Relaxed structures: amorphous Ge47S36Te17

A learned potential made each cell by melting and quenching, and DFT then relaxed it at 0 K.

A cell of the glass, with its volume free (Ge47S36Te17), relaxed in r2SCAN+rVV10:
100
Lattice="13.803 0 0 0 13.803 0 0 0 13.803" pbc="T T T"
Ge 13.781 2.266 0.149
Ge 6.49 0.352 0.155
Ge 1.474 10.159 0.318
S 2.505 1.43 0.493
Ge 8.787 3.746 0.749
Ge 4.651 11.843 0.83
Te 11.586 8.908 0.852
Ge 5.731 9.613 1.06
S 2.413 12.048 1.138
Te 7.608 6.101 1.513
Ge 0.35 8.293 1.625
Ge 11.74 1.504 1.683
S 10.861 4.382 1.711
S 7.819 10.171 1.789
Te 12.653 12.658 1.919
S 1.78 4.614 2.018
S 5.591 13.473 2.09
Ge 3.825 5.874 2.166
Ge 3.235 2.661 2.423
Ge 10.012 6.136 3.039
Te 7.675 2.587 3.196
S 2.85 7.701 3.277
Ge 4.73 8.879 3.269
Ge 9.911 1.146 3.427
Ge 13.097 2.765 3.482
S 12.762 6.28 3.682
Ge 10.345 9.117 3.887
Ge 11.067 11.637 3.938
Te 1.469 1.121 3.959
S 9.197 12.903 3.972
Ge 7.958 9.893 4.06
S 4.26 10.921 4.127
Ge 0.722 4.76 4.204
S 0.103 9.627 4.545
Ge 9.285 4.203 4.618
Te 6.472 7.822 4.814
Ge 6.23 11.375 5.19
Ge 12.832 7.773 5.34
Te 11.256 2.487 5.435
S 5.998 13.639 5.355
Te 4.523 3.577 5.57
S 11.962 12.477 5.902
S 10.851 8.413 6.071
Ge 2.462 2.141 6.215
Ge 13.633 11.066 6.242
S 1.709 12.303 6.16
Te 7.975 4.824 6.85
S 2.79 9.094 6.768
S 0.176 6.708 6.911
S 9.087 0.622 7.079
S 0.575 2.912 7.194
Ge 6.844 0.571 7.298
Ge 6.217 3.028 7.6
Ge 6.175 10.478 7.552
S 3.554 0.817 7.702
S 7.96 9.173 7.884
Ge 9.282 12.066 7.874
S 4.256 6.206 8.018
Ge 1.043 8.44 7.983
S 13.407 10.143 8.247
Ge 2.192 12.917 8.221
Ge 4.044 9.738 8.493
Ge 10.31 1.498 9.049
Ge 4.826 4.38 9.193
Te 11.583 5.02 9.162
Te 6.771 12.511 9.18
Ge 0.574 2.335 9.376
S 0.524 13.764 9.46
S 3.114 11.462 9.649
Ge 8.916 5.136 9.739
Ge 3.753 7.622 9.71
Ge 8.056 7.866 9.849
S 1.508 7.677 10.011
Ge 2.899 3.07 10.116
Te 10.702 12.737 10.147
Te 10.515 8.816 10.191
Te 8.282 2.583 10.377
Ge 12.134 2.765 10.648
S 3.989 1.248 10.9
S 6.013 5.059 11.028
Ge 11.491 6.653 11.359
Ge 4.763 6.793 11.767
Ge 1.344 13.262 11.906
Te 13.733 10.853 11.997
S 2.854 4.158 12.156
S 9.533 5.736 12.21
S 13.4 3.947 12.327
Te 6.522 8.747 12.278
Ge 9.308 11.782 12.382
S 13.224 0.57 12.51
S 5.358 12.726 12.645
Ge 3.929 2.333 12.837
S 3.32 9.277 13.144
S 0.915 7.153 13.309
Ge 12.677 5.838 13.547
Ge 8.901 7.695 13.486
Te 9.065 0.356 13.649
Ge 11.612 11.307 13.563
S 5.97 2.562 13.664
Ge 3.198 7.032 13.711

A cell of the glass, with its volume free (Ge47S36Te17), relaxed in r2SCAN+rVV10:
100
Lattice="13.8034 0 0 0 13.8034 0 0 0 13.8034" pbc="T T T"
Ge 9.844 13.422 0.057
S 4.74 8.39 0.242
Ge 3.202 10.102 0.24
Ge 11.033 11.262 0.436
S 7.257 10.814 0.532
Te 7.929 3.367 0.64
Te 13.66 11.349 0.584
S 3.705 4.677 0.823
S 8.28 7.49 1.037
Ge 1.79 3.559 1.21
Te 11.706 5.304 1.204
S 2.203 1.419 1.808
Ge 10.637 2.837 1.929
Ge 6.127 8.955 1.993
S 8.949 13.745 2.106
S 10.279 10.446 2.375
Ge 8.342 11.592 2.479
Ge 0.023 4.648 2.627
Te 3.996 11.224 2.615
Ge 4.717 4.526 2.804
Ge 6.671 3.1 2.944
S 2.394 7.624 3.004
Ge 13.797 10.504 3.047
S 5.694 6.43 3.338
Te 5.782 0.739 3.467
Te 12.349 8.413 3.625
Ge 3.317 1.604 3.785
Ge 2.228 9.735 3.796
Te 12.979 2.521 3.886
Ge 0.517 6.75 3.861
Te 9.582 5.942 4.09
S 13.068 12.299 4.126
S 3.229 3.798 4.365
Ge 8.071 3.998 4.814
Ge 7.217 11.055 4.774
S 8.982 9.386 5.051
S 8.951 12.672 5.401
S 9.416 2.358 5.544
Ge 4.735 6.383 5.534
Te 2.224 0.211 5.694
Ge 11.393 3.429 5.919
S 5.979 8.261 6.039
S 2.577 9.833 5.971
Ge 10.36 10.925 6.067
Ge 8.763 7.338 6.231
Ge 12.95 11.326 6.216
Te 0.877 6.044 6.316
S 6.495 4.545 6.412
Ge 1.37 2.541 6.756
Ge 7.545 0.173 6.913
S 11.056 7.739 7.104
Ge 0.758 8.762 7.072
S 11.894 13.363 7.092
Ge 12.771 1.794 7.297
Ge 11.957 5.57 7.514
S 6.514 11.959 7.737
Ge 4.39 0.845 7.963
Ge 7.398 5.865 8.161
Ge 5.809 8.077 8.328
S 9.774 10.72 8.348
S 9.466 4.868 8.536
S 4.148 6.437 8.583
S 9.182 0.629 8.697
Ge 2.244 7.633 8.892
Ge 10.628 12.761 8.892
Te 2.691 2.551 9.13
Te 0.915 11.951 9.206
Ge 10.507 8.468 9.378
Ge 3.212 13.063 9.602
S 1.186 5.744 9.838
Ge 6.48 12.54 9.848
Te 12.585 2.328 9.877
S 12.891 8.462 9.948
S 5.974 0.931 9.996
Ge 12.688 6.119 10.079
Te 6.376 4.355 10.32
S 4.691 11.322 10.546
Ge 8.997 4.013 10.622
Ge 10.095 1.694 10.932
S 2.703 8.646 10.908
S 11.564 12.534 10.867
Te 7.17 8.595 11.023
Ge 13.612 13.665 11.021
S 8.175 12.079 11.159
S 2.932 0.026 11.835
Ge 0.524 9.349 11.78
Ge 2.463 6.34 11.945
Ge 5.637 6.511 11.933
Ge 4.803 1.584 12.058
S 9.628 5.589 12.145
Ge 8.091 0.318 12.216
Te 0.992 3.458 12.567
Ge 13.046 5.518 12.651
S 10.528 9.617 12.747
Ge 4.32 12.119 12.743
S 0.639 7.296 13.234
Ge 7.673 5.837 13.332
Ge 8.402 9.125 13.263
S 5.848 13.699 13.42
Te 11.668 1.512 13.616

A cell of the glass, with its volume free (Ge47S36Te17), relaxed in r2SCAN+rVV10:
100
Lattice="13.7466 0 0 0 13.7466 0 0 0 13.7466" pbc="T T T"
Te 12.632 5.584 0.408
Te 11.693 9.122 0.406
Ge 2.07 11.067 0.383
S 2.466 3.594 0.476
Ge 4.205 8.169 0.462
Ge 8.101 11.443 0.648
Ge 11.467 1.025 0.666
S 1.869 7.54 0.762
Ge 0.495 9.311 1.044
S 5.959 3.174 1.258
Ge 8.262 4.1 1.448
Ge 10.419 11.152 1.609
Ge 5.682 0.912 1.697
S 9.317 1.798 1.716
S 8.909 7.411 1.689
S 11.916 12.81 1.836
S 3.553 11.351 1.991
Ge 8.037 13.675 2.11
Te 13.305 2.179 2.318
Ge 1.005 13.717 2.343
Ge 2.562 4.856 2.372
Ge 0.044 5.505 2.811
Ge 3.453 0.806 2.892
Te 4.908 6.441 2.905
S 6.793 9.984 3.109
Ge 7.272 7.702 3.195
S 0.431 9.767 3.212
Ge 10.621 7.818 3.267
Ge 5.959 3.992 3.542
S 10.415 10.884 3.884
Te 11.441 5.126 4.029
Ge 0.554 7.703 4.166
Ge 2.678 11.582 4.209
Te 3.428 3.107 4.266
Ge 8.394 10.274 4.606
S 4.208 13.257 4.627
Ge 8.745 13.709 4.576
Ge 8.674 3.382 4.83
S 3.825 9.816 5.113
Ge 0.274 12.071 5.12
Ge 11.245 0.658 5.517
Te 8.651 7.873 5.535
Te 0.173 1.126 5.688
S 7.579 1.508 5.667
Ge 2.539 8.095 5.757
Te 12.473 8.504 5.928
S 7.958 12.006 6.009
S 7.586 4.791 6.329
S 10.768 2.768 6.412
Te 4.585 6.673 6.543
S 0.458 5.296 6.712
Ge 11.902 5.879 6.683
Ge 5.467 12.064 6.961
S 11.377 12.842 7.195
Ge 0.943 8.99 7.511
Te 1.372 11.553 7.535
S 2.652 1.399 7.729
Ge 0.502 0.58 8.404
Ge 9.783 2.428 8.44
Ge 8.09 4.283 8.422
Te 6.659 9.912 8.432
S 6.017 0.158 8.465
Ge 0.58 5.088 8.941
Ge 4.987 7.795 8.904
Ge 10.482 0.082 8.956
Te 8.767 6.759 8.978
Ge 3.978 0.56 9.26
S 3.173 9.185 9.264
S 11.133 9.291 9.268
Ge 13.248 8.662 9.503
S 9.076 12.159 9.495
Ge 13.42 2.867 9.569
Te 5.798 4.176 9.622
S 2.7 5.483 9.596
S 11.166 3.584 9.873
S 13.038 6.518 10.198
S 3.432 12.465 10.461
S 11.765 0.232 10.766
S 8.213 1.58 10.824
Ge 6.487 6.634 10.779
Ge 10.389 7.701 10.945
S 3.818 1.979 11.045
Ge 6.187 10.725 10.987
Ge 7.602 13.087 11.112
Ge 2.186 8.745 11.239
S 0.29 9.901 11.218
Ge 10.441 11.328 11.4
Ge 2.303 6.287 11.682
S 0.161 2.733 11.825
Ge 10.552 2.074 11.861
Ge 6.651 2.982 12.005
Te 8.372 9.385 12.006
Ge 3.626 0.109 12.225
Te 8.604 4.778 12.616
S 4.375 6.382 12.594
S 3.472 10.057 12.596
S 9.208 12.908 12.839
Ge 0.919 4.579 12.91
Te 1.252 13.422 13.28
S 5.5 13.509 13.419

A cell of the glass, with its volume free (Ge47S36Te17), relaxed in r2SCAN+rVV10:
100
Lattice="13.8621 0 0 0 13.8621 0 0 0 13.8621" pbc="T T T"
Ge 11.112 3.161 0.189
S 2.157 8.631 0.255
S 10.076 10.238 0.268
S 5.547 7.107 0.434
Ge 4.589 12.596 0.468
Ge 7.474 8.257 0.813
Ge 3.024 4.872 1.309
Te 1.945 13.148 1.403
Ge 12.951 0.017 1.679
Ge 8.622 0.732 1.75
S 12.602 8.607 1.712
S 0.775 5.488 1.772
S 10.845 4.434 1.963
S 2.773 2.731 2.105
Ge 5.245 5.673 2.233
Te 7.2 2.91 2.838
Ge 0.514 3.28 2.878
Te 8.749 7.173 2.945
S 13.128 11.684 2.909
Ge 11.235 10.081 2.987
Ge 0.413 7.456 3.123
S 7.69 10.964 3.288
S 10.374 0.987 3.41
S 5.134 13.621 3.35
Ge 11.241 3.206 3.939
Te 3.639 7.02 3.933
S 4.167 10.384 4.141
Ge 5.839 11.775 4.299
S 0.736 0.695 4.521
Ge 7.814 9.025 4.463
Ge 6.642 0.988 4.568
Ge 8.803 3.705 4.875
Ge 13.543 12.592 4.923
S 1.537 3.94 5.044
Te 12.319 6.353 4.96
Ge 5.348 8.661 4.955
Ge 8.963 13.677 5.103
Ge 11.667 8.937 5.271
Ge 4.466 4.51 5.507
S 1.173 11.282 5.85
Te 7.14 5.545 5.945
S 11.582 12.539 5.941
Ge 0.718 2.214 6.195
Te 4.987 1.873 6.466
S 6.473 12.077 6.453
S 1.399 8.104 6.589
Te 9.379 9.022 6.61
Ge 13.626 9.719 6.688
Te 9.002 1.868 6.88
Ge 0.383 5.863 6.973
S 5.161 8.537 7.194
Te 12.414 3.001 7.321
Ge 3.392 5.455 7.814
Ge 5.443 10.653 7.879
Ge 11.591 12.757 8.238
Te 1.951 1.11 8.287
Ge 7.199 4.403 8.33
Ge 6.78 1.815 8.58
S 3.557 11.432 8.676
Ge 13.015 0.908 8.857
Ge 2.094 7.686 8.879
Ge 9.012 11.973 8.852
Te 13.266 10.802 9.049
Ge 2.834 3.452 9.245
S 9.104 5.192 9.2
S 13.713 7.112 9.231
Te 5.449 6.083 9.473
S 6.976 10.491 9.481
Ge 11.237 8.999 10.021
S 8.326 13.682 10.183
S 4.529 2.472 10.408
Ge 2.707 10.081 10.421
S 11.825 1.507 10.715
Ge 9.025 3.423 10.732
S 10.29 11.114 10.757
Ge 6.329 12.545 10.773
Te 1.142 3.96 11.163
S 8.746 8.11 11.342
S 4.316 8.598 11.41
Ge 5.024 4.406 11.489
Ge 13.833 6.765 11.58
S 1.088 13.81 11.561
S 12.601 8.909 12.005
Te 10.895 4.907 12.079
Ge 2.375 7.487 12.196
Ge 8.865 10.199 12.262
S 3.479 11.676 12.308
Ge 13.043 0.665 12.368
Te 7.275 4.398 12.716
Ge 2.993 5.12 12.682
S 7.092 11.393 12.743
Ge 1.147 11.792 12.947
Ge 9.063 6.764 13.197
Te 5.428 1.099 13.547
S 12.193 12.877 13.582
S 9.613 1.597 13.681
Ge 4.256 9.656 13.661
Ge 2.703 1.532 13.785
Ge 11.165 8.265 13.755
S 13.279 2.423 13.854

A cell of the glass, with its volume free (Ge47S36Te17), relaxed in r2SCAN+rVV10:
100
Lattice="13.7521 0 0 0 13.7521 0 0 0 13.7521" pbc="T T T"
S 6.886 10.549 0.046
Ge 4.614 13.276 0.034
Te 5.17 2.823 0.21
Ge 7.931 8.497 0.311
Ge 9.773 1.661 0.355
Ge 0.834 10.486 0.468
Ge 7.518 4.402 0.573
S 8.38 13.485 0.731
Te 13.425 6.75 0.972
Ge 4.337 8.295 1.182
Ge 9.91 12.181 1.659
Ge 10.999 5.811 1.826
S 3.57 5.808 1.946
Te 1.407 2.509 2.024
S 8.492 3.013 2.175
S 6.387 8.38 2.266
Ge 3.863 3.517 2.37
S 11.505 13.56 2.408
Ge 6.757 1.411 2.491
Ge 0.191 4.784 2.717
S 11.85 3.965 2.806
Ge 6.902 6.087 2.845
S 9.066 10.826 3.244
S 5.451 11.849 3.339
Te 1.245 11.887 3.273
Te 9.414 7.044 3.439
S 3.177 8.775 3.406
Te 12.52 8.854 3.905
Ge 3.463 6.583 4.108
Ge 12.526 12.455 4.141
S 8.232 0.429 4.209
Ge 7.469 12.064 4.235
Te 5.013 2.65 4.507
Ge 1.173 5.828 4.8
Ge 5.011 9.946 4.817
S 13.251 0.609 5.183
Ge 1.408 9.912 5.203
Ge 3.267 13.091 5.199
Te 5.864 6.502 5.385
Ge 11.044 1.637 5.572
Ge 11.259 10.721 5.572
S 8.74 3.347 5.804
Ge 13.288 7.351 5.9
S 1.312 3.961 6.034
Ge 7.164 1.685 6.052
S 11.751 5.686 6.19
S 3.405 10.999 6.244
Te 7.251 11.36 6.768
Ge 7.704 4.993 6.983
S 10.578 13.446 6.967
S 2.04 0.473 7.112
Ge 13.143 4.298 7.219
Te 13.506 10.985 7.171
Ge 8.428 13.727 7.432
Ge 13.428 0.17 7.573
S 11.982 2.477 7.627
Ge 7.667 8.732 7.589
S 9.925 8.195 8.04
S 6.389 3.682 8.285
S 2.083 8.131 8.304
Ge 13.516 8.387 8.28
S 5.123 13.584 8.352
Ge 3.029 13.511 9.005
S 5.058 6.918 9.055
S 0.11 4.837 9.242
Ge 2.818 5.536 9.185
Ge 8.695 6.385 9.255
S 8.194 0.117 9.685
S 10.388 11.158 9.742
S 2.461 11.582 9.925
S 10.352 5.053 9.963
Ge 7.135 9.697 10.028
Ge 6.006 1.139 10.141
Ge 12.263 6.392 10.132
Ge 6.275 5.114 10.153
Ge 10.675 8.918 10.225
S 2.207 1.277 10.416
Ge 10.001 1.681 10.353
Ge 2.427 8.582 10.534
Ge 0.225 12.098 10.492
S 4.254 3.959 10.716
Ge 5.006 8.477 10.719
S 8.526 8.22 11.135
S 2.04 6.417 11.314
Te 0.065 9.476 11.371
Ge 9.808 11.952 11.744
S 5.637 12.914 11.676
Ge 7.379 11.433 11.827
S 10.891 0.135 11.937
Te 8.095 2.623 12.164
Ge 12.334 5.354 12.547
Ge 2.548 0.629 12.59
Te 12.868 2.782 12.636
Ge 3.565 4.915 12.687
Te 5.672 6.933 12.786
Ge 1.693 2.975 13.119
Te 0.373 12.958 13.223
S 10.215 5.535 13.507
Te 10.824 10.418 13.694
Te 3.498 10.574 13.659

A cell of the glass, with its volume free (Ge47S36Te17), relaxed in r2SCAN+rVV10:
100
Lattice="13.8035 0 0 0 13.8035 0 0 0 13.8035" pbc="T T T"
Te 7.022 10.488 0.054
Ge 3.887 12.218 0.063
Te 13.57 2.549 0.23
S 1.788 13.094 0.15
Ge 7.464 6.894 0.275
Ge 13.482 10.276 0.54
Ge 2.986 8.597 1.006
Ge 2.117 3.246 1.122
Te 11.038 9.23 1.121
S 5.781 5.428 1.182
Ge 11.381 4.367 1.413
S 11.728 13.391 1.493
S 9.692 2.375 1.646
S 7.099 0.158 1.888
S 3.743 1.878 1.891
Te 6.312 8.664 1.99
Ge 8.007 11.942 1.993
Ge 10.46 11.518 2.092
S 4.028 11.86 2.31
Ge 1.844 12.393 2.271
Ge 7.87 3.507 2.64
S 0.413 10.765 2.716
Te 9.253 5.917 2.8
Ge 1.676 4.605 3.116
Ge 10.216 0.758 3.183
S 3.199 6.186 3.188
Te 13.141 5.713 3.298
Ge 2.112 8.238 3.556
S 1.234 0.061 3.817
Ge 2.984 1.457 3.978
S 7.391 11.477 4.133
S 10.895 11.366 4.326
S 12.015 1.646 4.388
Ge 8.992 9.637 4.745
Te 4.479 8.834 4.828
S 8.565 2.866 4.935
S 2.06 3.267 4.922
S 5.584 4.846 4.854
Ge 9.933 4.76 5.09
Te 4.87 0.048 5.162
Ge 9.193 12.82 5.275
Ge 12.38 3.983 5.433
S 10.869 7.915 5.99
Ge 6.667 3.484 6.174
Ge 5.231 6.658 6.325
Te 1.062 7.301 6.3
S 7.362 7.683 6.423
Ge 11.493 0.67 6.456
Ge 12.392 6.354 6.738
Ge 9.18 6.428 6.813
S 8.601 10.878 6.822
Ge 3.668 10.783 6.942
S 1.18 11.146 7.085
Ge 5.892 1.41 7.193
Te 0.316 1.016 7.603
S 7.956 0.621 7.661
S 11.009 2.752 7.674
S 7.525 4.316 8.061
Ge 0.679 9.134 8.053
Te 3.477 3.573 8.482
Ge 0.978 4.683 8.541
Ge 9.899 10.324 8.56
S 4.042 9.028 8.725
Ge 12.103 9.173 8.683
Ge 8.852 2.468 8.769
Ge 0.488 12.521 8.858
Ge 3.92 12.463 8.973
Ge 4.484 6.484 9.087
S 12.052 6.945 9.106
Ge 4.332 1.173 9.169
Ge 9.705 6.506 9.299
S 10.337 12.405 9.385
Ge 12.259 1.852 9.664
S 2.169 6.393 9.985
Ge 2.148 8.721 10.011
Te 8.617 8.743 10.177
Ge 12.31 11.919 10.305
S 13.531 3.744 10.369
Te 5.982 11.692 10.405
S 2.096 12.363 10.399
S 12.339 9.779 10.908
Ge 10.115 4.617 11.061
Ge 8.407 1.708 11.338
S 4.86 1.455 11.367
Te 7.465 4.208 11.69
Te 5.788 7.452 11.784
S 12.871 13.198 12.02
S 10.611 2.067 12.235
Ge 1.37 10.036 12.172
Ge 5.621 13.343 12.35
Ge 0.039 4.858 12.49
Te 3.261 4.283 12.756
Te 11.351 6.122 12.897
S 9.156 12.579 12.925
S 3.65 10.078 13.005
Ge 10.978 0.014 13.097
Ge 7.625 0.534 13.482
Ge 4.222 6.613 13.71
Ge 5.863 3.372 13.785
S 0.861 8.166 13.769
